Relaxed structures from a DFT study of pyridine adsorbed on hydroxylated monoclinic HfO2(-111), with 2.3 terminal OH, 2.3 bridging OH and 2.3 H2O per nm²

They can include metastable forms and reference structures, such as a clean host or a free molecule. Learned potentials proposed many of the starting structures, and made any amorphous part.

A slab (C5H29Hf36NO84), relaxed in r2SCAN+rVV10 with the first 54 atoms held:
155
Lattice="11.8704 0 0 -4.9449 11.0328 0 0 0 32" pbc="T T F"
H 5.781 0.335 5.001
H 0.175 4.016 5.002
H 6.436 7.677 5
H 2.74 1.61 5.149
H 3.403 8.965 5.148
O 3.085 2.509 5.249
H 2.27 3.106 5.204
H 9.008 5.277 5.155
O -2.521 6.178 5.25
H 8.532 6.772 5.204
O 3.746 9.864 5.249
H 2.93 10.46 5.204
O 6.57 0.337 5.549
O 7.226 7.679 5.548
O 0.965 4.016 5.55
H 7.351 2.435 5.778
H 1.745 6.111 5.779
H -3.86 9.795 5.774
O 7.866 3.129 6.224
O 2.26 6.805 6.224
O -3.345 10.486 6.223
O 10.631 0.476 6.784
O 5.026 4.154 6.785
O -0.58 7.831 6.784
O 4.208 0.469 6.934
O -1.397 4.146 6.936
O 4.867 7.824 6.936
Hf 9.511 2.274 7.338
Hf 3.906 5.952 7.338
Hf -1.699 9.63 7.337
Hf 3.778 2.548 7.42
Hf -1.828 6.225 7.42
Hf 4.438 9.903 7.42
O 8.237 0.675 7.487
O 2.632 4.353 7.487
O -2.974 8.031 7.483
Hf 6.253 0.118 7.598
O 1.75 1.951 7.561
Hf 0.649 3.796 7.598
O 8.016 5.628 7.565
Hf 6.913 7.473 7.598
O 2.41 9.307 7.561
Hf 0.501 0.396 7.899
Hf 6.766 4.074 7.9
Hf 1.161 7.751 7.899
O 5.815 2.093 8.199
O 0.21 5.771 8.199
O 6.476 9.449 8.198
O -0.583 2.231 8.48
O 5.682 5.909 8.48
O 0.077 9.586 8.479
O 8.479 3.11 8.806
O 2.873 6.789 8.806
O -2.731 10.466 8.805
O 3.735 2.843 9.46
O -1.866 6.522 9.46
O 4.397 10.193 9.457
O 6.617 0.161 9.837
O 1.014 3.838 9.84
O 7.276 7.517 9.845
O 0.205 0.29 10.019
O 6.469 3.974 10.025
O 0.864 7.644 10.021
Hf 5.462 1.996 10.357
Hf -0.141 5.672 10.359
Hf 6.124 9.346 10.357
O 4.206 0.413 10.608
Hf -0.266 2.29 10.615
O -1.397 4.092 10.611
O 4.867 7.768 10.621
Hf 0.393 9.644 10.609
Hf 5.995 5.976 10.657
O 9.643 1.686 10.801
Hf 8.507 3.491 10.806
O 4.037 5.356 10.811
Hf 2.912 7.154 10.816
O -1.567 9.037 10.804
Hf -2.701 10.837 10.808
Hf 8.394 0.107 11.026
Hf 2.786 3.774 11.039
Hf -2.818 7.455 11.037
O 1.77 1.798 11.396
O 8.037 5.487 11.395
O 2.432 9.153 11.387
O 7.23 1.945 11.566
O 1.631 5.615 11.579
O -3.981 9.292 11.578
O 4.516 2.929 11.938
O -1.084 6.607 11.939
O 5.185 10.296 11.929
O -0.255 2.623 12.63
O 0.4 9.977 12.623
O 5.996 6.292 12.678
O 8.83 3.534 12.935
O -2.381 10.886 12.94
O 3.242 7.215 12.976
O 8.033 0.01 13.154
O 2.42 3.658 13.182
O -3.163 7.354 13.182
Hf 1.479 1.692 13.524
Hf 7.735 5.376 13.519
Hf 2.132 9.053 13.494
Hf 7.591 1.96 13.788
Hf 2.003 5.63 13.799
Hf -3.622 9.309 13.801
O 0.241 0.132 13.886
O 5.606 1.393 13.88
O 6.511 3.799 13.92
O 0.01 5.084 13.898
O 0.904 7.489 13.883
O 6.256 8.764 13.921
Hf 5.131 10.593 13.95
Hf 4.468 3.209 13.967
Hf -1.13 6.891 13.969
Hf -1.274 3.5 14.09
Hf -0.618 10.843 14.092
Hf 4.975 7.195 14.229
O 9.628 1.623 14.489
O 4.037 5.24 14.467
O -1.575 8.972 14.495
O 3.219 1.61 14.634
O -2.371 5.297 14.627
O 3.868 9.043 14.584
O 0.382 2.655 15.197
O 6.765 6.349 15.171
O 1.06 10.017 15.196
H 0.898 3.366 15.619
H 7.263 7.084 15.579
H 1.565 10.767 15.57
O 7.252 1.587 15.835
O 1.668 5.364 15.851
O -3.946 9.01 15.853
H 5.945 2.508 16.186
O 5.141 3.119 16.177
H 0.373 6.319 16.202
O -0.432 6.926 16.17
H -0.068 7.822 16.217
H 6.598 9.969 16.2
O 5.802 10.582 16.166
H 11.119 0.439 16.254
H 5.513 4.004 16.281
H 8.057 1.586 16.361
H 2.471 5.341 16.38
H -3.138 9.015 16.374
H 2.963 8.646 16.464
N 4.433 7.217 16.65
H 5.891 5.836 17.057
C 3.405 7.928 17.14
C 5.034 6.348 17.477
C 2.931 7.771 18.434
C 4.623 6.133 18.781
H 2.091 8.369 18.765
C 3.54 6.851 19.27
H 5.147 5.411 19.394
H 3.186 6.699 20.282

A slab (C5H29Hf36NO84), relaxed in r2SCAN+rVV10 with the first 54 atoms held:
155
Lattice="11.8704 0 0 -4.9449 11.0328 0 0 0 32" pbc="T T F"
H 5.781 0.335 5.001
H 0.175 4.016 5.002
H 6.436 7.677 5
H 2.74 1.61 5.149
H 3.403 8.965 5.148
O 3.085 2.509 5.249
H 2.27 3.106 5.204
H 9.008 5.277 5.155
O -2.521 6.178 5.25
H 8.532 6.772 5.204
O 3.746 9.864 5.249
H 2.93 10.46 5.204
O 6.57 0.337 5.549
O 7.226 7.679 5.548
O 0.965 4.016 5.55
H 7.351 2.435 5.778
H 1.745 6.111 5.779
H -3.86 9.795 5.774
O 7.866 3.129 6.224
O 2.26 6.805 6.224
O -3.345 10.486 6.223
O 10.631 0.476 6.784
O 5.026 4.154 6.785
O -0.58 7.831 6.784
O 4.208 0.469 6.934
O -1.397 4.146 6.936
O 4.867 7.824 6.936
Hf 9.511 2.274 7.338
Hf 3.906 5.952 7.338
Hf -1.699 9.63 7.337
Hf 3.778 2.548 7.42
Hf -1.828 6.225 7.42
Hf 4.438 9.903 7.42
O 8.237 0.675 7.487
O 2.632 4.353 7.487
O -2.974 8.031 7.483
Hf 6.253 0.118 7.598
O 1.75 1.951 7.561
Hf 0.649 3.796 7.598
O 8.016 5.628 7.565
Hf 6.913 7.473 7.598
O 2.41 9.307 7.561
Hf 0.501 0.396 7.899
Hf 6.766 4.074 7.9
Hf 1.161 7.751 7.899
O 5.815 2.093 8.199
O 0.21 5.771 8.199
O 6.476 9.449 8.198
O -0.583 2.231 8.48
O 5.682 5.909 8.48
O 0.077 9.586 8.479
O 8.479 3.11 8.806
O 2.873 6.789 8.806
O -2.731 10.466 8.805
O 3.739 2.844 9.46
O -1.868 6.517 9.457
O 4.396 10.198 9.46
O 6.619 0.161 9.84
O 1.011 3.839 9.845
O 7.277 7.517 9.837
O 0.204 0.296 10.025
O 6.47 3.966 10.021
O 0.864 7.646 10.019
Hf 5.464 1.994 10.359
Hf -0.141 5.668 10.357
Hf 6.122 9.351 10.357
O 4.208 0.415 10.61
O -1.398 4.091 10.62
Hf 5.998 5.967 10.61
O 4.866 7.768 10.608
Hf 0.394 9.645 10.615
Hf -0.27 2.298 10.657
O 9.643 1.678 10.812
Hf 8.517 3.477 10.816
O 4.038 5.359 10.804
Hf 2.904 7.16 10.808
O -1.567 9.041 10.801
Hf -2.703 10.847 10.805
Hf 8.391 0.096 11.038
Hf 2.787 3.777 11.037
Hf -2.816 7.463 11.026
O 1.772 1.809 11.395
O 8.037 5.475 11.387
O 2.43 9.153 11.396
O 7.236 1.937 11.578
O 1.624 5.614 11.577
O -3.981 9.301 11.566
O 4.521 2.929 11.939
O -1.08 6.619 11.929
O 5.177 10.284 11.938
O 6.005 6.3 12.624
O 0.405 9.979 12.63
O -0.269 2.615 12.678
O 3.224 7.208 12.941
O -2.38 10.89 12.934
O 8.846 3.537 12.976
O 2.442 3.676 13.181
O -3.178 7.366 13.154
O 3.08 11.013 13.182
Hf 1.469 1.699 13.518
Hf 7.737 5.376 13.494
Hf 2.14 9.048 13.523
Hf 7.608 1.952 13.799
Hf 1.983 5.632 13.801
Hf -3.619 9.315 13.788
O 0.246 0.122 13.92
O 5.615 1.406 13.898
O 6.509 3.811 13.883
O -0.009 5.087 13.921
Hf -1.134 6.916 13.95
O 0.902 7.487 13.886
O 6.267 8.748 13.88
Hf 4.475 3.213 13.969
Hf 5.129 10.564 13.967
Hf 4.987 7.166 14.092
Hf -0.614 10.855 14.09
Hf -1.29 3.518 14.228
O 9.643 1.563 14.466
O 4.03 5.294 14.495
O -1.582 8.979 14.488
O 3.234 1.619 14.626
O -2.397 5.366 14.582
O 3.879 8.965 14.634
O 0.499 2.672 15.171
O 6.666 6.339 15.197
O 1.042 10.01 15.197
H 0.997 3.406 15.578
H 7.17 7.09 15.571
H 1.558 10.721 15.619
O -3.958 8.942 15.835
O 7.275 1.687 15.851
O 1.659 5.331 15.853
H 5.978 2.64 16.202
O 5.173 3.247 16.17
H 5.537 4.143 16.218
H 0.333 6.291 16.2
O -0.463 6.905 16.166
H 6.606 9.862 16.186
O 5.802 10.475 16.177
H 11.12 0.326 16.28
H -0.089 7.794 16.253
H 8.078 1.664 16.379
H 2.467 5.336 16.374
H -3.153 8.942 16.361
H 8.569 4.978 16.459
N 10.035 3.545 16.649
H -0.382 2.16 17.06
C 9.009 4.261 17.138
C 10.633 2.676 17.479
C 8.535 4.11 18.432
C 10.222 2.466 18.784
H 7.698 4.712 18.761
C 9.143 3.191 19.271
H 10.744 1.745 19.398
H 8.789 3.045 20.285

A slab (C5H29Hf36NO84), relaxed in r2SCAN+rVV10 with the first 54 atoms held:
155
Lattice="11.8704 0 0 -4.9449 11.0328 0 0 0 32" pbc="T T F"
H 5.781 0.335 5.001
H 0.175 4.016 5.002
H 6.436 7.677 5
H 2.74 1.61 5.149
H 3.403 8.965 5.148
O 3.085 2.509 5.249
H 2.27 3.106 5.204
H 9.008 5.277 5.155
O -2.521 6.178 5.25
H 8.532 6.772 5.204
O 3.746 9.864 5.249
H 2.93 10.46 5.204
O 6.57 0.337 5.549
O 7.226 7.679 5.548
O 0.965 4.016 5.55
H 7.351 2.435 5.778
H 1.745 6.111 5.779
H -3.86 9.795 5.774
O 7.866 3.129 6.224
O 2.26 6.805 6.224
O -3.345 10.486 6.223
O 10.631 0.476 6.784
O 5.026 4.154 6.785
O -0.58 7.831 6.784
O 4.208 0.469 6.934
O -1.397 4.146 6.936
O 4.867 7.824 6.936
Hf 9.511 2.274 7.338
Hf 3.906 5.952 7.338
Hf -1.699 9.63 7.337
Hf 3.778 2.548 7.42
Hf -1.828 6.225 7.42
Hf 4.438 9.903 7.42
O 8.237 0.675 7.487
O 2.632 4.353 7.487
O -2.974 8.031 7.483
Hf 6.253 0.118 7.598
O 1.75 1.951 7.561
Hf 0.649 3.796 7.598
O 8.016 5.628 7.565
Hf 6.913 7.473 7.598
O 2.41 9.307 7.561
Hf 0.501 0.396 7.899
Hf 6.766 4.074 7.9
Hf 1.161 7.751 7.899
O 5.815 2.093 8.199
O 0.21 5.771 8.199
O 6.476 9.449 8.198
O -0.583 2.231 8.48
O 5.682 5.909 8.48
O 0.077 9.586 8.479
O 8.479 3.11 8.806
O 2.873 6.789 8.806
O -2.731 10.466 8.805
O 3.738 2.846 9.461
O -1.867 6.513 9.454
O 4.397 10.2 9.46
O 6.618 0.162 9.84
O 1.011 3.838 9.845
O 7.277 7.516 9.835
O 0.204 0.298 10.025
O 6.469 3.965 10.021
O 0.864 7.645 10.019
Hf 5.462 1.996 10.36
Hf -0.137 5.665 10.354
Hf 6.121 9.351 10.355
O 4.207 0.415 10.605
O -1.398 4.09 10.619
Hf 5.998 5.965 10.61
O 4.867 7.769 10.608
Hf 0.394 9.645 10.614
Hf -0.271 2.299 10.661
O 9.643 1.679 10.816
Hf 8.517 3.478 10.817
O 4.039 5.359 10.806
Hf 2.904 7.159 10.81
O -1.566 9.04 10.804
Hf -2.703 10.849 10.804
Hf 8.389 0.098 11.037
Hf 2.786 3.779 11.041
Hf -2.816 7.458 11.019
O 1.769 1.812 11.397
O 8.036 5.473 11.387
O 2.433 9.153 11.392
O 7.236 1.939 11.579
O 1.626 5.613 11.578
O -3.98 9.301 11.562
O 4.515 2.928 11.94
O -1.08 6.607 11.923
O 5.176 10.286 11.938
O 6.006 6.299 12.622
O 0.411 9.987 12.625
O -0.266 2.625 12.685
O 3.229 7.215 12.945
O -2.379 10.895 12.929
O 8.847 3.54 12.982
O -3.175 7.363 13.139
O 2.436 3.677 13.193
O 3.078 11.011 13.178
Hf 1.47 1.7 13.521
Hf 7.735 5.375 13.503
Hf 2.144 9.052 13.52
Hf 7.605 1.952 13.799
Hf 1.988 5.637 13.814
O 0.898 7.493 13.844
Hf -3.615 9.305 13.77
O 0.253 0.114 13.908
O 5.611 1.405 13.891
O 6.506 3.808 13.876
Hf -1.127 6.922 13.935
O 6.268 8.747 13.87
Hf 4.473 3.216 13.973
O 0.001 5.084 13.958
Hf 5.129 10.563 13.961
Hf 4.993 7.166 14.092
Hf -0.616 10.859 14.083
Hf -1.297 3.522 14.235
O 9.636 1.559 14.457
O 4.034 5.291 14.488
O -1.579 8.981 14.471
O 3.228 1.619 14.631
O -2.392 5.38 14.577
O 3.886 8.976 14.645
O 0.449 2.602 15.2
O 6.662 6.337 15.189
O 1.035 10.001 15.196
H 7.181 7.08 15.566
H 1.549 10.711 15.623
H 0.947 3.268 15.699
O 7.247 1.679 15.847
O -3.935 8.844 15.81
O 1.685 5.484 15.875
H 11.473 0.234 16.061
O -0.438 6.991 16.148
H 5.967 2.623 16.19
O 5.163 3.236 16.163
H 5.531 4.128 16.238
H 0.384 6.401 16.19
H -0.094 7.896 16.189
H 6.613 9.759 16.181
O 5.936 10.505 16.16
H -3.124 8.848 16.326
H 8.027 1.688 16.409
H 2.489 5.497 16.402
N 10 3.593 16.637
H -2.401 5.577 16.687
H 10.451 1.599 16.791
C 10.105 2.456 17.342
C 9.544 4.679 17.281
C 9.179 4.66 18.619
C 9.756 2.35 18.676
H 8.817 5.569 19.08
H 9.852 1.395 19.175
C 9.278 3.477 19.332
H 8.986 3.429 20.374

A slab (C5H29Hf36NO84), relaxed in r2SCAN+rVV10 with the first 54 atoms held:
155
Lattice="11.8704 0 0 -4.9449 11.0328 0 0 0 32" pbc="T T F"
H 5.781 0.335 5.001
H 0.175 4.016 5.002
H 6.436 7.677 5
H 2.74 1.61 5.149
H 3.403 8.965 5.148
O 3.085 2.509 5.249
H 2.27 3.106 5.204
H 9.008 5.277 5.155
O -2.521 6.178 5.25
H 8.532 6.772 5.204
O 3.746 9.864 5.249
H 2.93 10.46 5.204
O 6.57 0.337 5.549
O 7.226 7.679 5.548
O 0.965 4.016 5.55
H 7.351 2.435 5.778
H 1.745 6.111 5.779
H -3.86 9.795 5.774
O 7.866 3.129 6.224
O 2.26 6.805 6.224
O -3.345 10.486 6.223
O 10.631 0.476 6.784
O 5.026 4.154 6.785
O -0.58 7.831 6.784
O 4.208 0.469 6.934
O -1.397 4.146 6.936
O 4.867 7.824 6.936
Hf 9.511 2.274 7.338
Hf 3.906 5.952 7.338
Hf -1.699 9.63 7.337
Hf 3.778 2.548 7.42
Hf -1.828 6.225 7.42
Hf 4.438 9.903 7.42
O 8.237 0.675 7.487
O 2.632 4.353 7.487
O -2.974 8.031 7.483
Hf 6.253 0.118 7.598
O 1.75 1.951 7.561
Hf 0.649 3.796 7.598
O 8.016 5.628 7.565
Hf 6.913 7.473 7.598
O 2.41 9.307 7.561
Hf 0.501 0.396 7.899
Hf 6.766 4.074 7.9
Hf 1.161 7.751 7.899
O 5.815 2.093 8.199
O 0.21 5.771 8.199
O 6.476 9.449 8.198
O -0.583 2.231 8.48
O 5.682 5.909 8.48
O 0.077 9.586 8.479
O 8.479 3.11 8.806
O 2.873 6.789 8.806
O -2.731 10.466 8.805
O 3.733 2.834 9.461
O -1.869 6.516 9.46
O 4.396 10.188 9.46
O 6.615 0.16 9.838
O 1.012 3.837 9.842
O 7.274 7.518 9.846
O 0.203 0.288 10.018
O 6.468 3.971 10.024
O 0.864 7.642 10.019
Hf 5.463 1.992 10.357
Hf -0.143 5.671 10.359
Hf 6.122 9.347 10.361
O 4.208 0.412 10.623
Hf -0.267 2.287 10.618
O -1.395 4.091 10.624
O 4.869 7.767 10.63
Hf 0.393 9.64 10.608
Hf 5.995 5.971 10.654
O 9.64 1.685 10.795
Hf 8.508 3.491 10.807
O 4.034 5.354 10.804
Hf 2.913 7.155 10.812
O -1.57 9.037 10.799
Hf -2.703 10.839 10.808
Hf 8.394 0.105 11.031
Hf 2.785 3.768 11.039
Hf -2.82 7.454 11.037
O 1.764 1.794 11.401
O 8.036 5.485 11.397
O 2.432 9.152 11.386
O 7.229 1.944 11.567
O 1.633 5.615 11.577
O -3.98 9.295 11.579
O 4.523 2.937 11.938
O -1.079 6.62 11.933
O 5.189 10.307 11.937
O -0.273 2.589 12.635
O 0.394 9.946 12.624
O 5.988 6.261 12.675
O 8.811 3.534 12.939
O -2.396 10.889 12.948
O 3.236 7.225 12.971
O 2.411 3.641 13.173
O -3.166 7.345 13.179
O 3.082 11.03 13.155
Hf 1.468 1.694 13.545
Hf 7.727 5.37 13.532
Hf 2.135 9.048 13.5
O 5.599 1.374 13.848
Hf 7.584 1.951 13.785
Hf 1.994 5.622 13.78
Hf -3.629 9.302 13.8
O -0.003 5.08 13.86
O 0.908 7.48 13.905
O 6.251 8.75 13.88
O 0.237 0.123 13.954
Hf 4.481 3.218 13.962
O 6.504 3.787 13.975
Hf -1.134 6.883 13.964
Hf 5.141 10.604 13.964
Hf -1.279 3.491 14.095
Hf -0.623 10.83 14.076
Hf 4.974 7.189 14.208
O 4.02 5.23 14.418
O 9.611 1.619 14.475
O -1.58 8.965 14.492
O -2.372 5.293 14.628
O 3.864 9.043 14.613
O 3.215 1.608 14.667
O 0.4 2.704 15.176
O 6.756 6.365 15.16
O 1.049 10.018 15.201
H 0.902 3.444 15.571
H 7.252 7.086 15.59
H 1.56 10.773 15.56
O 7.24 1.555 15.835
O 1.644 5.285 15.827
O -3.947 8.981 15.85
H 5.935 2.423 16.187
O 5.052 2.925 16.204
H 0.354 6.273 16.195
O -0.433 6.899 16.171
H -0.042 7.784 16.209
H 6.625 9.893 16.192
O 5.725 10.353 16.192
H 8.048 1.595 16.357
H 2.439 5.251 16.366
H -3.137 8.993 16.368
H 4.389 2.277 16.474
N 4.341 7.061 16.581
H 3.051 8.666 16.576
H 5.122 9.695 16.556
H 5.526 5.386 16.744
C 4.775 5.977 17.247
C 3.393 7.818 17.159
C 2.852 7.527 18.401
C 4.276 5.616 18.488
H 2.084 8.17 18.811
H 4.653 4.722 18.967
C 3.296 6.402 19.079
H 2.882 6.139 20.045

A slab (C5H29Hf36NO84), relaxed in r2SCAN+rVV10 with the first 54 atoms held:
155
Lattice="11.8704 0 0 -4.9449 11.0328 0 0 0 32" pbc="T T F"
H 5.781 0.335 5.001
H 0.175 4.016 5.002
H 6.436 7.677 5
H 2.74 1.61 5.149
H 3.403 8.965 5.148
O 3.085 2.509 5.249
H 2.27 3.106 5.204
H 9.008 5.277 5.155
O -2.521 6.178 5.25
H 8.532 6.772 5.204
O 3.746 9.864 5.249
H 2.93 10.46 5.204
O 6.57 0.337 5.549
O 7.226 7.679 5.548
O 0.965 4.016 5.55
H 7.351 2.435 5.778
H 1.745 6.111 5.779
H -3.86 9.795 5.774
O 7.866 3.129 6.224
O 2.26 6.805 6.224
O -3.345 10.486 6.223
O 10.631 0.476 6.784
O 5.026 4.154 6.785
O -0.58 7.831 6.784
O 4.208 0.469 6.934
O -1.397 4.146 6.936
O 4.867 7.824 6.936
Hf 9.511 2.274 7.338
Hf 3.906 5.952 7.338
Hf -1.699 9.63 7.337
Hf 3.778 2.548 7.42
Hf -1.828 6.225 7.42
Hf 4.438 9.903 7.42
O 8.237 0.675 7.487
O 2.632 4.353 7.487
O -2.974 8.031 7.483
Hf 6.253 0.118 7.598
O 1.75 1.951 7.561
Hf 0.649 3.796 7.598
O 8.016 5.628 7.565
Hf 6.913 7.473 7.598
O 2.41 9.307 7.561
Hf 0.501 0.396 7.899
Hf 6.766 4.074 7.9
Hf 1.161 7.751 7.899
O 5.815 2.093 8.199
O 0.21 5.771 8.199
O 6.476 9.449 8.198
O -0.583 2.231 8.48
O 5.682 5.909 8.48
O 0.077 9.586 8.479
O 8.479 3.11 8.806
O 2.873 6.789 8.806
O -2.731 10.466 8.805
O 3.737 2.847 9.459
O -1.866 6.527 9.46
O 4.399 10.192 9.454
O 6.618 0.159 9.835
O 1.014 3.842 9.84
O 7.276 7.517 9.844
O 0.204 0.289 10.02
O 6.469 3.976 10.026
O 0.864 7.644 10.021
Hf 5.461 1.995 10.354
Hf -0.144 5.675 10.36
Hf 6.129 9.343 10.354
O 4.207 0.413 10.606
Hf -0.266 2.29 10.614
O -1.399 4.093 10.601
O 4.867 7.767 10.616
Hf 0.394 9.643 10.612
Hf 5.994 5.978 10.661
O 9.645 1.683 10.809
Hf 8.508 3.494 10.803
O 4.038 5.358 10.82
Hf 2.911 7.158 10.817
O -1.565 9.037 10.808
Hf -2.701 10.836 10.809
Hf 8.394 0.101 11.02
Hf 2.784 3.777 11.036
Hf -2.82 7.457 11.041
O 1.774 1.799 11.389
O 8.034 5.491 11.394
O 2.432 9.151 11.39
O 7.231 1.944 11.56
O 1.631 5.619 11.58
O -3.979 9.29 11.578
O 4.514 2.928 11.937
O -1.092 6.605 11.94
O 5.182 10.275 11.927
O -0.244 2.642 12.622
O 0.405 9.98 12.624
O 6.002 6.312 12.686
O 8.834 3.543 12.926
O -2.372 10.895 12.944
O 3.245 7.223 12.985
O 8.036 0.008 13.143
O 2.418 3.658 13.177
O -3.17 7.357 13.195
Hf 1.486 1.699 13.514
Hf 7.737 5.378 13.518
Hf 2.134 9.056 13.51
O 0.235 0.141 13.814
Hf 7.596 1.953 13.767
Hf 1.999 5.632 13.798
Hf -3.615 9.32 13.814
O 5.609 1.393 13.873
O 6.516 3.792 13.886
O 0.007 5.085 13.891
O 0.902 7.487 13.875
Hf 5.138 10.601 13.937
Hf 4.471 3.209 13.959
Hf -1.132 6.896 13.972
O 6.27 8.764 13.983
Hf -1.275 3.507 14.08
Hf -0.61 10.845 14.092
Hf 4.968 7.199 14.239
O 9.631 1.63 14.463
O 4.029 5.238 14.454
O -1.568 8.968 14.483
O 3.226 1.623 14.645
O 9.494 5.298 14.63
O 3.874 9.06 14.595
O 0.37 2.637 15.196
O 6.712 6.26 15.202
O 1.055 10.016 15.192
H 0.884 3.342 15.629
H 1.574 10.752 15.577
H 7.213 6.902 15.724
O 7.276 1.521 15.811
O 1.632 5.357 15.846
O -3.897 9.238 15.879
H 11.142 0.619 16.138
H 5.849 3.957 16.082
O 5.862 10.742 16.138
H 5.978 2.44 16.172
O 5.282 3.172 16.154
H 0.355 6.3 16.187
O -0.448 6.916 16.162
H -0.078 7.807 16.239
H 6.69 10.159 16.187
H 8.086 1.527 16.33
H 2.402 5.381 16.42
H -3.089 9.25 16.4
N 4.432 7.243 16.639
H 4.578 5.199 16.732
H 4.191 9.282 16.749
C 4.437 6.089 17.324
C 4.206 8.372 17.327
C 4.224 6.014 18.689
C 3.997 8.384 18.699
H 4.229 5.046 19.174
H 3.828 9.329 19.198
C 4.005 7.188 19.397
H 3.838 7.167 20.467
